Relaxed structures from a DFT study of a free-standing 0.83 nm diameter [100] nanowire of Rh (Fm-3m); 15 atoms per repeat

They can include metastable forms, forms that only their symmetry keeps from distorting, and reference structures, such as a clean host or a free molecule. Many lattices were held, and may come from another functional.

A wire (15 Rh atoms), relaxed in PBEsol:
15
Lattice="3.8045 0 0 0 19.1 0 0 -9.55 16.5411" pbc="T F F"
Rh 1.902 5.077 4.439
Rh 0 3.676 5.679
Rh 0 6.255 5.657
Rh 1.902 2.469 6.958
Rh 1.902 5.052 6.976
Rh 1.902 7.578 6.955
Rh 0 1.24 8.27
Rh 0 3.741 8.271
Rh 0 6.432 8.271
Rh 1.902 2.469 9.583
Rh 1.902 5.052 9.565
Rh 1.902 7.579 9.586
Rh 0 3.676 10.862
Rh 0 6.255 10.884
Rh 1.902 5.077 12.102

A wire (15 Rh atoms), relaxed in r2SCAN:
15
Lattice="3.8045 0 0 0 19.1 0 0 -9.55 16.5411" pbc="T F F"
Rh 1.902 5.086 4.403
Rh 0 6.247 5.623
Rh 0 3.626 5.666
Rh 1.902 2.459 6.934
Rh 1.902 7.604 6.941
Rh 1.902 5.067 6.962
Rh 0 1.227 8.271
Rh 0 3.75 8.271
Rh 0 6.469 8.27
Rh 1.902 2.459 9.608
Rh 1.902 5.067 9.579
Rh 1.902 7.603 9.6
Rh 0 3.626 10.876
Rh 0 6.247 10.918
Rh 1.902 5.087 12.138

A wire (15 Rh atoms, net moment 16.5 μB), relaxed in r2SCAN:
15
Lattice="3.8045 0 0 0 19.1 0 0 -9.55 16.5411" pbc="T F F"
Rh 1.902 5.083 4.37
Rh 0 3.699 5.636
Rh 0 6.328 5.637
Rh 1.902 5.036 6.936
Rh 1.902 7.643 6.922
Rh 1.902 2.377 6.951
Rh 0 1.151 8.271
Rh 0 3.697 8.271
Rh 0 6.442 8.27
Rh 1.902 2.377 9.59
Rh 1.902 5.036 9.605
Rh 1.902 7.643 9.619
Rh 0 3.699 10.905
Rh 0 6.328 10.904
Rh 1.902 5.084 12.171
